Relaxed structures from a DFT study of HiPr-amd adsorbed on Co/Si-terminated CoSi2(110)

They can include metastable forms and reference structures, such as a clean host or a free molecule. Learned potentials proposed many of the starting structures, and made any amorphous part.

A slab (C8Co40H18N2Si80), relaxed in rev-vdW-DF2 with the first 72 atoms held:
148
Lattice="13.1029 0 0 -4.3676 12.3535 0 0 0 25" pbc="T T F"
Co 0 0 6
Co 6.551 0 6
Si 2.184 0.772 6
Si 8.735 0.772 6
Si 0 2.316 6
Si 6.551 2.316 6
Co 2.184 3.088 6
Co 8.735 3.088 6
Si 4.368 3.861 6
Si 10.919 3.861 6
Si 2.184 5.405 6
Si 8.735 5.405 6
Co -2.184 6.177 6
Co 4.368 6.177 6
Si 0 6.949 6
Si 6.551 6.949 6
Si -2.184 8.493 6
Si 4.368 8.493 6
Co 0 9.265 6
Co 6.552 9.265 6
Si 2.184 10.037 6
Si 8.735 10.037 6
Si 0 11.581 6
Si 6.551 11.581 6
Co 3.276 0 7.891
Co 9.827 0 7.891
Si 5.46 0.772 7.891
Si 12.011 0.772 7.891
Si 3.276 2.316 7.891
Si 9.827 2.316 7.891
Co -1.092 3.088 7.891
Co 5.459 3.088 7.891
Si 1.092 3.861 7.891
Si 7.643 3.861 7.891
Si -1.092 5.405 7.891
Si 5.46 5.405 7.891
Co 1.092 6.177 7.891
Co 7.643 6.177 7.891
Si 3.276 6.949 7.891
Si 9.827 6.949 7.891
Si 1.092 8.493 7.891
Si 7.643 8.493 7.891
Co -3.276 9.265 7.891
Co 3.276 9.265 7.891
Si -1.092 10.037 7.891
Si 5.46 10.037 7.891
Si -3.276 11.581 7.891
Si 3.276 11.581 7.891
Co 0 0 9.783
Co 6.551 0 9.783
Si 2.184 0.772 9.783
Si 8.735 0.772 9.783
Si 0 2.316 9.783
Si 6.551 2.316 9.783
Co 2.184 3.088 9.783
Co 8.735 3.088 9.783
Si 4.368 3.861 9.783
Si 10.919 3.861 9.783
Si 2.184 5.405 9.783
Si 8.735 5.405 9.783
Co -2.184 6.177 9.783
Co 4.368 6.177 9.783
Si 0 6.949 9.783
Si 6.551 6.949 9.783
Si -2.184 8.493 9.783
Si 4.368 8.493 9.783
Co 0 9.265 9.783
Co 6.552 9.265 9.783
Si 2.184 10.037 9.783
Si 8.735 10.037 9.783
Si 0 11.581 9.783
Si 6.551 11.581 9.783
Co 3.29 0.024 11.629
Co 5.457 3.096 11.62
Co 1.053 6.164 11.648
Co 7.641 6.168 11.605
Si 1.118 8.477 11.636
Co 3.286 9.262 11.634
Co 5.471 12.347 11.642
Si 5.488 0.779 11.705
Si 12.015 0.774 11.676
Si 3.268 2.34 11.708
Si 9.814 2.316 11.696
Co -1.096 3.103 11.665
Si 7.645 3.832 11.68
Si 1.106 3.852 11.704
Si 5.436 5.417 11.713
Si 3.265 6.927 11.695
Si 9.829 6.925 11.744
Si 7.625 8.481 11.712
Si 5.46 10.036 11.667
Si -1.06 10.068 11.677
Si -3.27 11.595 11.703
Si 3.273 11.595 11.697
Si -1.152 5.429 11.756
Co -3.271 9.259 11.768
Co 13.084 0.049 13.534
Si 8.794 0.745 13.546
Si 2.201 0.769 13.529
Si 0.02 2.344 13.541
Si 10.896 3.856 13.528
Si 8.607 5.351 13.495
Si -2.007 8.519 13.485
Co 6.444 9.242 13.518
Co 0.143 9.272 13.471
Si 0.034 11.592 13.51
Co 6.595 0.041 13.587
Si 6.496 2.364 13.557
Co 2.197 3.111 13.592
Co 8.716 3.055 13.576
Si 4.417 3.82 13.561
Si 2.129 5.425 13.559
Co 4.321 6.153 13.583
Si 6.553 6.894 13.56
Si -0.01 6.951 13.559
Si 4.3 8.463 13.553
Si 8.689 10.016 13.595
Si 2.268 10.081 13.559
Si 6.568 11.553 13.558
Co 10.81 6.161 13.724
N 9.171 9.416 15.204
C -2.699 8.668 15.301
H 9.139 7.062 15.414
N 10.162 7.128 15.504
H 7.433 10.239 15.919
H -1.499 10.281 16.033
H -1.039 5.089 16.167
H -0.717 8.7 16.202
C -1.679 9.227 16.285
H -3.857 11.924 16.251
H 9.592 4.551 16.361
C 8.393 9.925 16.371
H -0.408 6.687 16.614
C 10.517 6.471 16.817
C -1.162 5.93 16.866
H 7.552 7.987 16.904
C 8.981 11.181 17.023
C 9.51 5.359 17.104
H 8.474 5.731 17.097
H -2.011 9.176 17.333
C 8.035 8.848 17.392
H 10.411 7.238 17.601
H -3.227 10.977 17.625
H 8.225 11.635 17.683
H -0.953 5.568 17.884
H 8.909 8.497 17.957
H 9.71 4.928 18.096
H 7.322 9.263 18.12

A slab (C8Co40H18N2Si80), relaxed in rev-vdW-DF2 with the first 72 atoms held:
148
Lattice="13.1029 0 0 -4.3676 12.3535 0 0 0 25" pbc="T T F"
Co 0 0 6
Co 6.551 0 6
Si 2.184 0.772 6
Si 8.735 0.772 6
Si 0 2.316 6
Si 6.551 2.316 6
Co 2.184 3.088 6
Co 8.735 3.088 6
Si 4.368 3.861 6
Si 10.919 3.861 6
Si 2.184 5.405 6
Si 8.735 5.405 6
Co -2.184 6.177 6
Co 4.368 6.177 6
Si 0 6.949 6
Si 6.551 6.949 6
Si -2.184 8.493 6
Si 4.368 8.493 6
Co 0 9.265 6
Co 6.552 9.265 6
Si 2.184 10.037 6
Si 8.735 10.037 6
Si 0 11.581 6
Si 6.551 11.581 6
Co 3.276 0 7.891
Co 9.827 0 7.891
Si 5.46 0.772 7.891
Si 12.011 0.772 7.891
Si 3.276 2.316 7.891
Si 9.827 2.316 7.891
Co -1.092 3.088 7.891
Co 5.459 3.088 7.891
Si 1.092 3.861 7.891
Si 7.643 3.861 7.891
Si -1.092 5.405 7.891
Si 5.46 5.405 7.891
Co 1.092 6.177 7.891
Co 7.643 6.177 7.891
Si 3.276 6.949 7.891
Si 9.827 6.949 7.891
Si 1.092 8.493 7.891
Si 7.643 8.493 7.891
Co -3.276 9.265 7.891
Co 3.276 9.265 7.891
Si -1.092 10.037 7.891
Si 5.46 10.037 7.891
Si -3.276 11.581 7.891
Si 3.276 11.581 7.891
Co 0 0 9.783
Co 6.551 0 9.783
Si 2.184 0.772 9.783
Si 8.735 0.772 9.783
Si 0 2.316 9.783
Si 6.551 2.316 9.783
Co 2.184 3.088 9.783
Co 8.735 3.088 9.783
Si 4.368 3.861 9.783
Si 10.919 3.861 9.783
Si 2.184 5.405 9.783
Si 8.735 5.405 9.783
Co -2.184 6.177 9.783
Co 4.368 6.177 9.783
Si 0 6.949 9.783
Si 6.551 6.949 9.783
Si -2.184 8.493 9.783
Si 4.368 8.493 9.783
Co 0 9.265 9.783
Co 6.552 9.265 9.783
Si 2.184 10.037 9.783
Si 8.735 10.037 9.783
Si 0 11.581 9.783
Si 6.551 11.581 9.783
Co -1.08 3.079 11.628
Co 5.474 3.111 11.635
Co 7.641 6.188 11.622
Co 3.241 9.25 11.648
Co 9.827 9.259 11.602
Si 3.309 11.561 11.627
Co 5.473 12.352 11.629
Si 5.49 0.802 11.674
Si 12.02 0.763 11.686
Si 3.279 2.33 11.706
Si 9.828 2.331 11.697
Si 1.097 3.859 11.678
Si 7.674 3.87 11.704
Si -1.105 5.401 11.695
Si 5.452 5.427 11.708
Co 1.087 6.187 11.659
Si 3.289 6.938 11.705
Si 9.831 6.922 11.679
Si 7.623 8.508 11.709
Si -1.088 10.01 11.748
Si 5.453 10.018 11.695
Si -3.298 11.575 11.729
Si 1.036 8.511 11.754
Co -1.095 12.351 11.773
Si 0 2.306 13.54
Si 6.605 2.318 13.499
Co 2.16 3.129 13.54
Si 4.377 3.855 13.532
Si 2.198 5.43 13.542
Si -0.013 6.931 13.536
Si -2.309 8.436 13.497
Si 0.188 11.587 13.457
Co 2.336 12.35 13.458
Si 2.146 0.756 13.631
Si 8.825 0.818 13.565
Co 8.788 3.136 13.584
Si 10.996 3.825 13.557
Si 8.683 5.454 13.552
Co 10.903 6.138 13.573
Co 4.38 6.194 13.591
Si 6.593 6.92 13.557
Si 4.328 8.509 13.554
Co 6.516 9.254 13.583
Si 2.181 10.026 13.564
Si 8.749 9.969 13.552
Si 6.477 11.565 13.551
Co 8.638 12.336 13.556
Co -0.096 9.23 13.727
N 2.66 0.129 15.224
C -0.473 11.732 15.273
H -1.759 10.156 15.382
N -0.739 10.212 15.502
H -0.07 0.389 15.759
H 5.106 1.004 15.947
H 1.484 2.538 16.141
H 1.519 11.781 16.166
C 0.559 12.312 16.235
H 1.093 8.179 16.262
H -1.397 7.687 16.407
H -3.856 11.184 16.42
C 1.987 0.446 16.512
C -3.817 12.275 16.555
H 1.743 9.771 16.7
H 3.103 2.294 16.838
C -0.442 9.595 16.848
C 2.064 1.936 16.86
C 0.97 9.032 16.947
C -1.479 8.511 17.132
H -2.507 8.907 17.089
H -1.822 12.249 17.287
H 0.237 12.301 17.289
H 0.069 0.174 17.513
H -0.564 10.39 17.603
H 1.649 2.119 17.864
H 1.15 8.682 17.975
H -1.316 8.097 18.137

A slab (C8Co40H18N2Si80), relaxed in rev-vdW-DF2 with the first 72 atoms held:
148
Lattice="13.1029 0 0 -4.3676 12.3535 0 0 0 25" pbc="T T F"
Co 0 0 6
Co 6.551 0 6
Si 2.184 0.772 6
Si 8.735 0.772 6
Si 0 2.316 6
Si 6.551 2.316 6
Co 2.184 3.088 6
Co 8.735 3.088 6
Si 4.368 3.861 6
Si 10.919 3.861 6
Si 2.184 5.405 6
Si 8.735 5.405 6
Co -2.184 6.177 6
Co 4.368 6.177 6
Si 0 6.949 6
Si 6.551 6.949 6
Si -2.184 8.493 6
Si 4.368 8.493 6
Co 0 9.265 6
Co 6.552 9.265 6
Si 2.184 10.037 6
Si 8.735 10.037 6
Si 0 11.581 6
Si 6.551 11.581 6
Co 3.276 0 7.891
Co 9.827 0 7.891
Si 5.46 0.772 7.891
Si 12.011 0.772 7.891
Si 3.276 2.316 7.891
Si 9.827 2.316 7.891
Co -1.092 3.088 7.891
Co 5.459 3.088 7.891
Si 1.092 3.861 7.891
Si 7.643 3.861 7.891
Si -1.092 5.405 7.891
Si 5.46 5.405 7.891
Co 1.092 6.177 7.891
Co 7.643 6.177 7.891
Si 3.276 6.949 7.891
Si 9.827 6.949 7.891
Si 1.092 8.493 7.891
Si 7.643 8.493 7.891
Co -3.276 9.265 7.891
Co 3.276 9.265 7.891
Si -1.092 10.037 7.891
Si 5.46 10.037 7.891
Si -3.276 11.581 7.891
Si 3.276 11.581 7.891
Co 0 0 9.783
Co 6.551 0 9.783
Si 2.184 0.772 9.783
Si 8.735 0.772 9.783
Si 0 2.316 9.783
Si 6.551 2.316 9.783
Co 2.184 3.088 9.783
Co 8.735 3.088 9.783
Si 4.368 3.861 9.783
Si 10.919 3.861 9.783
Si 2.184 5.405 9.783
Si 8.735 5.405 9.783
Co -2.184 6.177 9.783
Co 4.368 6.177 9.783
Si 0 6.949 9.783
Si 6.551 6.949 9.783
Si -2.184 8.493 9.783
Si 4.368 8.493 9.783
Co 0 9.265 9.783
Co 6.552 9.265 9.783
Si 2.184 10.037 9.783
Si 8.735 10.037 9.783
Si 0 11.581 9.783
Si 6.551 11.581 9.783
Co 3.271 0.006 11.613
Co -1.092 3.113 11.601
Co 5.449 3.072 11.625
Co 1.087 6.181 11.625
Co 7.637 6.155 11.633
Si 7.632 8.443 11.635
Co 3.25 9.249 11.624
Si 5.409 10.013 11.624
Si 5.459 0.756 11.7
Si 12.043 0.805 11.711
Si 3.254 2.329 11.699
Si 9.829 2.348 11.706
Si 7.631 3.845 11.692
Si 1.116 3.871 11.686
Si -1.103 5.425 11.699
Si 5.436 5.394 11.708
Si 3.28 6.924 11.707
Si 9.82 6.934 11.681
Si 1.067 8.496 11.711
Co -3.28 9.3 11.744
Si -1.054 10.06 11.699
Si 3.256 11.567 11.693
Si -3.283 11.661 11.759
Co 5.504 12.343 11.807
Si 8.582 0.852 13.441
Si -2.045 8.411 13.417
Co 6.492 9.234 13.445
Si 8.616 10.059 13.442
Si -0.024 2.506 13.52
Si 10.934 3.846 13.548
Si 8.712 5.444 13.546
Si 6.519 6.928 13.536
Si 4.336 8.456 13.547
Si 2.237 10.011 13.54
Si 2.303 0.775 13.571
Si 6.483 2.346 13.596
Co 2.19 3.113 13.588
Co 8.699 3.119 13.564
Si 4.411 3.808 13.559
Si 2.116 5.436 13.565
Co 4.33 6.123 13.587
Co 10.916 6.173 13.564
Si 0.059 6.918 13.592
Co 0.027 9.287 13.598
Si 6.661 11.485 13.591
Si -0.092 11.619 13.596
Co 2.14 12.327 13.574
Co 0.082 0.21 13.722
H 10.397 1.297 15.166
H -2.934 10.326 15.228
N 7.47 12.184 15.166
N 9.133 10.301 15.289
C 8.781 11.754 15.513
H 8.781 8.279 15.617
C 10.966 0.777 15.96
H 6.653 9.502 16.114
H -0.711 2.423 16.233
H 5.106 11.546 16.206
C 8.798 9.172 16.271
H 0.86 1.049 16.659
H -2.559 11.919 16.698
C -3.585 12.314 16.706
C 11.61 1.885 16.786
H -2.209 8.912 16.814
C 5.593 12.337 16.796
C 7.425 9.342 16.885
H 10.818 2.617 17.005
H 9.176 0.669 17.151
C 9.908 8.995 17.299
H 7.163 8.424 17.431
H 7.401 10.181 17.596
H 12.01 1.529 17.744
H 6.069 11.881 17.675
H -4.054 12.029 17.665
H 9.736 8.06 17.852
H -3.167 9.819 18.026

A slab (C8Co40H18N2Si80), relaxed in rev-vdW-DF2 with the first 72 atoms held:
148
Lattice="13.1029 0 0 -4.3676 12.3535 0 0 0 25" pbc="T T F"
Co 0 0 6
Co 6.551 0 6
Si 2.184 0.772 6
Si 8.735 0.772 6
Si 0 2.316 6
Si 6.551 2.316 6
Co 2.184 3.088 6
Co 8.735 3.088 6
Si 4.368 3.861 6
Si 10.919 3.861 6
Si 2.184 5.405 6
Si 8.735 5.405 6
Co -2.184 6.177 6
Co 4.368 6.177 6
Si 0 6.949 6
Si 6.551 6.949 6
Si -2.184 8.493 6
Si 4.368 8.493 6
Co 0 9.265 6
Co 6.552 9.265 6
Si 2.184 10.037 6
Si 8.735 10.037 6
Si 0 11.581 6
Si 6.551 11.581 6
Co 3.276 0 7.891
Co 9.827 0 7.891
Si 5.46 0.772 7.891
Si 12.011 0.772 7.891
Si 3.276 2.316 7.891
Si 9.827 2.316 7.891
Co -1.092 3.088 7.891
Co 5.459 3.088 7.891
Si 1.092 3.861 7.891
Si 7.643 3.861 7.891
Si -1.092 5.405 7.891
Si 5.46 5.405 7.891
Co 1.092 6.177 7.891
Co 7.643 6.177 7.891
Si 3.276 6.949 7.891
Si 9.827 6.949 7.891
Si 1.092 8.493 7.891
Si 7.643 8.493 7.891
Co -3.276 9.265 7.891
Co 3.276 9.265 7.891
Si -1.092 10.037 7.891
Si 5.46 10.037 7.891
Si -3.276 11.581 7.891
Si 3.276 11.581 7.891
Co 0 0 9.783
Co 6.551 0 9.783
Si 2.184 0.772 9.783
Si 8.735 0.772 9.783
Si 0 2.316 9.783
Si 6.551 2.316 9.783
Co 2.184 3.088 9.783
Co 8.735 3.088 9.783
Si 4.368 3.861 9.783
Si 10.919 3.861 9.783
Si 2.184 5.405 9.783
Si 8.735 5.405 9.783
Co -2.184 6.177 9.783
Co 4.368 6.177 9.783
Si 0 6.949 9.783
Si 6.551 6.949 9.783
Si -2.184 8.493 9.783
Si 4.368 8.493 9.783
Co 0 9.265 9.783
Co 6.552 9.265 9.783
Si 2.184 10.037 9.783
Si 8.735 10.037 9.783
Si 0 11.581 9.783
Si 6.551 11.581 9.783
Co 9.815 0.006 11.642
Co 12.001 3.092 11.634
Si 1.066 3.877 11.636
Co 1.132 6.189 11.649
Co 7.646 6.185 11.606
Co -3.274 9.258 11.62
Co -1.106 12.33 11.629
Si 5.454 0.758 11.704
Si 12.014 0.759 11.697
Si 3.244 2.285 11.677
Si 9.827 2.318 11.666
Si 7.662 3.873 11.712
Si -1.08 5.428 11.695
Si 5.458 5.428 11.743
Si 9.851 6.937 11.713
Si 1.078 8.501 11.704
Si 7.642 8.522 11.68
Co 3.28 9.251 11.664
Si -1.084 10.014 11.708
Si 5.472 10.037 11.696
Si -3.304 11.575 11.705
Si 3.272 11.58 11.676
Co 5.454 3.095 11.768
Si 3.336 6.924 11.756
Si 2.151 0.761 13.511
Co 2.041 3.081 13.472
Co 8.844 3.111 13.517
Si 4.191 3.835 13.486
Si 6.679 7.003 13.494
Si 4.39 8.498 13.529
Si 2.164 10.009 13.542
Si -0.018 11.585 13.53
Si 6.494 11.609 13.546
Co 2.202 12.304 13.534
Si 8.718 0.8 13.558
Si -0.084 2.274 13.558
Si 6.599 2.338 13.594
Si 10.986 3.892 13.553
Si 2.193 5.403 13.559
Si 8.736 5.46 13.56
Co -2.135 6.203 13.583
Si 0.057 6.929 13.56
Si -2.233 8.535 13.561
Co -0.014 9.242 13.592
Co 6.57 9.299 13.575
Si 8.79 9.991 13.557
Co 8.692 12.314 13.587
Co 4.478 6.192 13.723
N 6.117 2.937 15.203
C 4.884 3.684 15.3
H 6.15 5.292 15.411
N 5.127 5.225 15.502
H 7.86 2.123 15.916
H 3.685 2.071 16.032
H 6.057 0.426 16.244
H 2.904 3.653 16.206
H 3.226 7.266 16.167
C 3.865 3.125 16.286
C 6.898 2.43 16.368
H 5.695 7.804 16.36
H 2.594 5.668 16.613
C 4.773 5.883 16.816
H 7.728 4.372 16.907
C 3.349 6.424 16.865
C 6.316 1.17 17.017
H 6.816 6.625 17.092
C 5.779 6.995 17.102
H 4.2 3.174 17.333
C 7.25 3.506 17.392
H 5.417 1.367 17.616
H 4.879 5.117 17.6
H 7.072 0.72 17.679
H 3.14 6.785 17.883
H 6.374 3.851 17.959
H 7.966 3.093 18.118
H 5.581 7.424 18.094
